Relaxed structures from a DFT study of Mo(CH2CHCH2)Cp(CO)2 adsorbed on Mo(321)

They can include metastable forms and reference structures, such as a clean host or a free molecule. Learned potentials proposed many of the starting structures, and made any amorphous part.

A slab (C10H10Mo100O2), relaxed in rev-vdW-DF2 with the first 45 atoms held:
122
Lattice="13.6343 0 0 -5.9991 12.2436 0 0 0 25" pbc="T T F"
Mo 0 0 6
Mo 2.363 1.36 6
Mo 4.727 2.721 6
Mo 7.09 4.081 6
Mo 9.453 5.442 6
Mo -1.818 6.802 6
Mo 0.545 8.162 6
Mo 2.909 9.523 6
Mo 5.272 10.883 6
Mo 9.271 0.291 6.841
Mo 11.635 1.652 6.841
Mo 0.364 3.012 6.841
Mo 2.727 4.373 6.841
Mo 5.09 5.733 6.841
Mo 7.453 7.093 6.841
Mo -3.818 8.454 6.841
Mo -1.454 9.814 6.841
Mo 0.909 11.175 6.841
Mo 4.908 0.583 7.683
Mo 7.272 1.943 7.683
Mo 9.635 3.304 7.683
Mo -1.636 4.664 7.683
Mo 0.727 6.025 7.683
Mo 3.09 7.385 7.683
Mo 5.454 8.745 7.683
Mo 7.817 10.106 7.683
Mo -3.454 11.466 7.683
Mo 0.545 0.875 8.525
Mo 2.909 2.235 8.525
Mo 5.272 3.595 8.525
Mo 7.635 4.956 8.525
Mo 9.998 6.316 8.525
Mo -1.272 7.677 8.525
Mo 1.091 9.037 8.525
Mo 3.454 10.397 8.525
Mo 5.817 11.758 8.525
Mo 9.817 1.166 9.366
Mo 12.18 2.526 9.366
Mo 0.909 3.887 9.366
Mo 3.272 5.247 9.366
Mo 5.636 6.608 9.366
Mo 7.999 7.968 9.366
Mo -3.272 9.328 9.366
Mo -0.909 10.689 9.366
Mo 1.454 12.049 9.366
Mo 3.102 0.118 10.214
Mo 5.464 1.48 10.211
Mo 7.821 2.832 10.221
Mo 10.179 4.188 10.22
Mo -1.086 5.55 10.223
Mo 1.275 6.919 10.218
Mo 3.632 8.284 10.208
Mo 6.009 9.635 10.214
Mo -5.263 10.997 10.224
Mo -3.082 7.188 11.027
Mo 12.387 0.409 11.065
Mo 1.121 1.781 11.063
Mo 3.493 3.149 11.066
Mo 5.853 4.506 11.076
Mo 8.215 5.847 11.066
Mo -0.69 8.584 11.074
Mo 1.642 9.944 11.086
Mo 4.036 11.304 11.067
Mo -0.918 3.405 11.847
Mo 8.025 0.713 11.907
Mo 10.369 2.063 11.882
Mo 1.47 4.786 11.908
Mo 3.824 6.16 11.898
Mo 6.189 7.487 11.869
Mo 8.541 8.847 11.933
Mo -2.715 10.243 11.886
Mo -0.343 11.6 11.927
Mo 3.644 1.012 12.763
Mo 6.022 2.349 12.779
Mo 8.39 3.72 12.777
Mo 10.755 5.056 12.809
Mo -0.513 6.398 12.776
Mo 1.813 7.801 12.796
Mo 4.2 9.155 12.75
Mo 6.584 10.505 12.782
Mo -4.688 11.889 12.775
Mo 12.887 1.263 13.445
Mo -2.52 8.018 13.427
Mo 1.603 2.63 13.466
Mo 3.972 3.968 13.473
Mo 6.339 5.351 13.459
Mo 2.15 10.78 13.487
Mo 4.518 12.132 13.472
Mo 8.729 6.684 13.604
Mo -0.145 9.421 13.623
Mo 6.204 0.254 14.236
Mo 8.579 1.545 14.233
Mo 4.303 6.962 14.245
Mo -2.15 11.042 14.211
Mo 10.932 2.897 14.269
Mo -0.31 4.232 14.332
Mo 2.04 5.621 14.281
Mo 6.545 8.345 14.295
Mo -4.473 9.639 14.299
C -2.333 8.976 15.332
C 8.261 7.98 15.599
O -1.239 9.675 15.658
Mo -3.5 7.516 16.05
O 7.113 8.082 16.237
C -1.349 3.558 16.312
C 0.811 4.908 16.276
C -0.625 4.799 16.41
H -1.204 5.724 16.37
H 1.205 5.923 16.5
H 11.21 3.621 16.573
H -0.875 2.645 16.687
H 1.43 4.112 16.708
H 10.682 5.154 17.947
C 10.468 6.217 17.995
H -1.117 7.159 17.973
C -2.197 7.27 18.011
H 8.226 6.276 18.073
C 9.177 6.801 18.084
C 9.345 8.22 18.142
C -2.897 8.504 18.105
H -2.44 9.49 18.121
H 8.54 8.947 18.191

A slab (C10H10Mo100O2), relaxed in rev-vdW-DF2 with the first 45 atoms held:
122
Lattice="13.6343 0 0 -5.9991 12.2436 0 0 0 25" pbc="T T F"
Mo 0 0 6
Mo 2.363 1.36 6
Mo 4.727 2.721 6
Mo 7.09 4.081 6
Mo 9.453 5.442 6
Mo -1.818 6.802 6
Mo 0.545 8.162 6
Mo 2.909 9.523 6
Mo 5.272 10.883 6
Mo 9.271 0.291 6.841
Mo 11.635 1.652 6.841
Mo 0.364 3.012 6.841
Mo 2.727 4.373 6.841
Mo 5.09 5.733 6.841
Mo 7.453 7.093 6.841
Mo -3.818 8.454 6.841
Mo -1.454 9.814 6.841
Mo 0.909 11.175 6.841
Mo 4.908 0.583 7.683
Mo 7.272 1.943 7.683
Mo 9.635 3.304 7.683
Mo -1.636 4.664 7.683
Mo 0.727 6.025 7.683
Mo 3.09 7.385 7.683
Mo 5.454 8.745 7.683
Mo 7.817 10.106 7.683
Mo -3.454 11.466 7.683
Mo 0.545 0.875 8.525
Mo 2.909 2.235 8.525
Mo 5.272 3.595 8.525
Mo 7.635 4.956 8.525
Mo 9.998 6.316 8.525
Mo -1.272 7.677 8.525
Mo 1.091 9.037 8.525
Mo 3.454 10.397 8.525
Mo 5.817 11.758 8.525
Mo 9.817 1.166 9.366
Mo 12.18 2.526 9.366
Mo 0.909 3.887 9.366
Mo 3.272 5.247 9.366
Mo 5.636 6.608 9.366
Mo 7.999 7.968 9.366
Mo -3.272 9.328 9.366
Mo -0.909 10.689 9.366
Mo 1.454 12.049 9.366
Mo 3.096 0.12 10.206
Mo 5.464 1.475 10.212
Mo 7.827 2.838 10.223
Mo 10.2 4.202 10.236
Mo 1.259 6.903 10.236
Mo 3.639 8.261 10.214
Mo 5.999 9.64 10.198
Mo -5.271 11.001 10.197
Mo -1.102 5.547 10.253
Mo 5.848 4.482 11.023
Mo 12.389 0.427 11.067
Mo 1.124 1.798 11.063
Mo 3.489 3.143 11.064
Mo 8.22 5.844 11.062
Mo -3.078 7.212 11.068
Mo -0.703 8.586 11.072
Mo 1.645 9.92 11.086
Mo 4.027 11.277 11.051
Mo 8.014 0.681 11.885
Mo 10.354 2.039 11.88
Mo -0.896 3.429 11.948
Mo 1.474 4.798 11.922
Mo 3.839 6.133 11.892
Mo 6.205 7.488 11.866
Mo 8.549 8.888 11.895
Mo -2.695 10.29 11.862
Mo -0.336 11.606 11.892
Mo 8.4 3.666 12.735
Mo 6.552 10.54 12.742
Mo 3.637 1.017 12.763
Mo 6.018 2.344 12.752
Mo 1.909 7.769 12.777
Mo 4.21 9.119 12.78
Mo -4.713 11.859 12.769
Mo 10.727 5.038 12.946
Mo -0.519 6.49 12.885
Mo -2.628 8.23 13.444
Mo 12.893 1.226 13.457
Mo 1.635 2.582 13.489
Mo 3.958 3.996 13.461
Mo 6.344 5.374 13.485
Mo 2.181 10.764 13.475
Mo 4.51 12.089 13.475
Mo 8.724 6.683 13.645
Mo -0.18 9.386 13.633
Mo 6.178 0.17 14.21
Mo 8.545 1.474 14.244
Mo 2.068 5.571 14.249
Mo 6.711 8.406 14.219
Mo -2.184 11.119 14.183
Mo 10.761 2.638 14.346
Mo -0.318 4.224 14.293
Mo -4.579 9.724 14.254
Mo 4.488 6.922 14.371
C -0.915 7.633 14.818
C -2.29 4.673 15.09
Mo -2.654 6.644 15.433
O -0.034 8.382 15.445
C 7.606 5.423 15.477
H 7.962 4.407 15.67
O -1.74 3.622 15.802
C 6.186 5.772 15.776
C 8.484 6.557 15.845
C 6.174 7.215 16.162
C 7.585 7.69 16.195
H 5.6 5.044 16.346
H 9.298 6.261 16.586
H 5.479 7.587 16.924
H 7.883 8.449 16.925
H -1.755 8.886 16.887
H -0.365 6.633 17.092
C -2.615 8.261 17.137
C -1.305 6.187 17.423
H -3.522 8.805 17.411
C -2.393 6.995 17.747
H -1.261 5.167 17.801
H -3.205 6.547 18.332

A slab (C10H10Mo100O2), relaxed in rev-vdW-DF2 with the first 45 atoms held:
122
Lattice="13.6343 0 0 -5.9991 12.2436 0 0 0 25" pbc="T T F"
Mo 0 0 6
Mo 2.363 1.36 6
Mo 4.727 2.721 6
Mo 7.09 4.081 6
Mo 9.453 5.442 6
Mo -1.818 6.802 6
Mo 0.545 8.162 6
Mo 2.909 9.523 6
Mo 5.272 10.883 6
Mo 9.271 0.291 6.841
Mo 11.635 1.652 6.841
Mo 0.364 3.012 6.841
Mo 2.727 4.373 6.841
Mo 5.09 5.733 6.841
Mo 7.453 7.093 6.841
Mo -3.818 8.454 6.841
Mo -1.454 9.814 6.841
Mo 0.909 11.175 6.841
Mo 4.908 0.583 7.683
Mo 7.272 1.943 7.683
Mo 9.635 3.304 7.683
Mo -1.636 4.664 7.683
Mo 0.727 6.025 7.683
Mo 3.09 7.385 7.683
Mo 5.454 8.745 7.683
Mo 7.817 10.106 7.683
Mo -3.454 11.466 7.683
Mo 0.545 0.875 8.525
Mo 2.909 2.235 8.525
Mo 5.272 3.595 8.525
Mo 7.635 4.956 8.525
Mo 9.998 6.316 8.525
Mo -1.272 7.677 8.525
Mo 1.091 9.037 8.525
Mo 3.454 10.397 8.525
Mo 5.817 11.758 8.525
Mo 9.817 1.166 9.366
Mo 12.18 2.526 9.366
Mo 0.909 3.887 9.366
Mo 3.272 5.247 9.366
Mo 5.636 6.608 9.366
Mo 7.999 7.968 9.366
Mo -3.272 9.328 9.366
Mo -0.909 10.689 9.366
Mo 1.454 12.049 9.366
Mo 3.097 0.107 10.221
Mo 5.459 1.468 10.225
Mo 7.82 2.835 10.221
Mo 10.19 4.198 10.205
Mo -1.092 5.558 10.212
Mo 1.283 6.919 10.212
Mo 3.654 8.277 10.214
Mo 6.018 9.636 10.222
Mo -5.266 11.006 10.211
Mo 5.832 4.484 11.029
Mo 8.193 5.851 11.046
Mo 12.395 0.427 11.083
Mo 1.124 1.776 11.088
Mo 3.479 3.131 11.077
Mo -3.08 7.215 11.067
Mo -0.702 8.588 11.075
Mo 1.687 9.94 11.062
Mo 4.043 11.307 11.065
Mo 8.032 0.688 11.893
Mo 10.379 2.086 11.896
Mo -0.888 3.448 11.917
Mo 1.479 4.775 11.9
Mo 3.837 6.132 11.87
Mo 6.18 7.516 11.922
Mo 8.573 8.85 11.912
Mo -2.719 10.245 11.887
Mo -0.347 11.587 11.925
Mo 8.356 3.681 12.715
Mo -0.46 6.492 12.735
Mo 3.644 0.989 12.789
Mo 5.999 2.31 12.758
Mo 10.717 5.114 12.76
Mo 1.913 7.787 12.782
Mo 4.243 9.168 12.786
Mo 6.571 10.548 12.781
Mo -4.675 11.901 12.782
Mo 12.858 1.298 13.5
Mo 1.605 2.639 13.502
Mo 3.954 3.982 13.477
Mo 6.31 5.298 13.495
Mo -0.135 9.417 13.451
Mo 2.201 10.75 13.489
Mo 4.528 12.142 13.504
Mo 8.651 6.651 13.553
Mo -2.493 8.031 13.636
Mo 6.224 0.176 14.216
Mo 8.591 1.524 14.224
Mo -0.382 4.391 14.229
Mo 1.938 5.594 14.248
Mo -4.657 9.729 14.231
Mo 10.802 2.845 14.258
Mo 4.357 6.931 14.344
Mo -2.138 10.978 14.318
Mo 6.756 8.242 14.36
C 10.525 6.181 14.686
O -2.415 4.954 14.953
C -2.871 9.212 15.567
C 6.871 5.14 15.704
H 7.58 4.326 15.859
C 5.453 4.987 15.882
Mo 9.534 7.653 15.867
H 4.976 4.01 16.021
C 7.223 6.559 15.971
O -2.217 10.146 16.212
C 4.864 6.231 16.347
C 5.933 7.248 16.285
H 8.015 6.645 16.782
H 5.908 8.126 16.94
H 4.038 6.27 17.061
H -1.982 7.687 17.579
C -2.834 7.017 17.722
H -3.857 9.65 17.833
H -2.591 5.964 17.87
C 9.091 8.806 17.917
C 9.577 7.515 18.211
H 8.072 9.056 18.218
H 8.874 6.785 18.633

A slab (C10H10Mo100O2), relaxed in rev-vdW-DF2 with the first 45 atoms held:
122
Lattice="13.6343 0 0 -5.9991 12.2436 0 0 0 25" pbc="T T F"
Mo 0 0 6
Mo 2.363 1.36 6
Mo 4.727 2.721 6
Mo 7.09 4.081 6
Mo 9.453 5.442 6
Mo -1.818 6.802 6
Mo 0.545 8.162 6
Mo 2.909 9.523 6
Mo 5.272 10.883 6
Mo 9.271 0.291 6.841
Mo 11.635 1.652 6.841
Mo 0.364 3.012 6.841
Mo 2.727 4.373 6.841
Mo 5.09 5.733 6.841
Mo 7.453 7.093 6.841
Mo -3.818 8.454 6.841
Mo -1.454 9.814 6.841
Mo 0.909 11.175 6.841
Mo 4.908 0.583 7.683
Mo 7.272 1.943 7.683
Mo 9.635 3.304 7.683
Mo -1.636 4.664 7.683
Mo 0.727 6.025 7.683
Mo 3.09 7.385 7.683
Mo 5.454 8.745 7.683
Mo 7.817 10.106 7.683
Mo -3.454 11.466 7.683
Mo 0.545 0.875 8.525
Mo 2.909 2.235 8.525
Mo 5.272 3.595 8.525
Mo 7.635 4.956 8.525
Mo 9.998 6.316 8.525
Mo -1.272 7.677 8.525
Mo 1.091 9.037 8.525
Mo 3.454 10.397 8.525
Mo 5.817 11.758 8.525
Mo 9.817 1.166 9.366
Mo 12.18 2.526 9.366
Mo 0.909 3.887 9.366
Mo 3.272 5.247 9.366
Mo 5.636 6.608 9.366
Mo 7.999 7.968 9.366
Mo -3.272 9.328 9.366
Mo -0.909 10.689 9.366
Mo 1.454 12.049 9.366
Mo 3.073 0.106 10.219
Mo 5.457 1.479 10.2
Mo 7.821 2.842 10.201
Mo 10.186 4.197 10.216
Mo -1.085 5.552 10.216
Mo 1.288 6.915 10.222
Mo 3.653 8.269 10.208
Mo 5.998 9.617 10.204
Mo -5.264 10.982 10.202
Mo 12.384 0.415 11.049
Mo -0.692 8.586 11.047
Mo 1.109 1.779 11.083
Mo 3.458 3.142 11.082
Mo 5.853 4.503 11.064
Mo 8.212 5.867 11.082
Mo -3.051 7.216 11.069
Mo 1.677 9.938 11.059
Mo 4.032 11.294 11.08
Mo 8.024 0.71 11.894
Mo 10.378 2.077 11.894
Mo -0.881 3.468 11.908
Mo 1.486 4.796 11.896
Mo 3.849 6.149 11.902
Mo 6.207 7.512 11.898
Mo 8.568 8.866 11.916
Mo -2.725 10.21 11.926
Mo -0.359 11.608 11.865
Mo 3.699 0.994 12.723
Mo 1.825 7.774 12.748
Mo 6.612 10.496 12.731
Mo 6.024 2.366 12.762
Mo 8.407 3.717 12.767
Mo 10.73 5.053 12.779
Mo -0.526 6.438 12.776
Mo 4.206 9.139 12.799
Mo -4.687 11.876 12.855
Mo 12.812 1.341 13.479
Mo 3.981 3.962 13.472
Mo 6.354 5.34 13.49
Mo 8.69 6.736 13.485
Mo -2.52 8.015 13.451
Mo -0.2 9.412 13.459
Mo 2.033 10.847 13.481
Mo 4.515 12.018 13.6
Mo 1.631 2.55 13.686
Mo 6.155 0.193 14.25
Mo 8.479 1.538 14.225
Mo -0.335 4.298 14.201
Mo 2.018 5.6 14.226
Mo 4.412 6.87 14.232
Mo -2.112 11.062 14.218
Mo 10.869 2.799 14.34
Mo 6.747 8.46 14.341
Mo -4.427 9.529 14.59
C 0.997 0.64 14.669
H 3.917 9.109 14.73
C 3.705 10.278 14.849
Mo 6.99 11.498 15.085
C 11.857 0.98 15.437
H 2.673 10.28 15.35
O 1.676 1.458 15.458
C 4.714 10.735 15.815
H 5.547 8.745 15.947
C 5.825 9.865 16.133
O 11.09 1.64 16.201
H -1.673 9.34 16.334
C -2.756 9.473 16.382
C -3.456 10.721 16.378
H -3.02 11.728 16.438
H -3.453 7.362 16.627
C -3.698 8.42 16.564
C -4.866 10.436 16.602
H 4.366 11.426 16.589
C 8.644 8.996 16.752
H 8.077 11.201 17.02
H 7.77 8.444 17.088
H 6.168 9.925 17.173
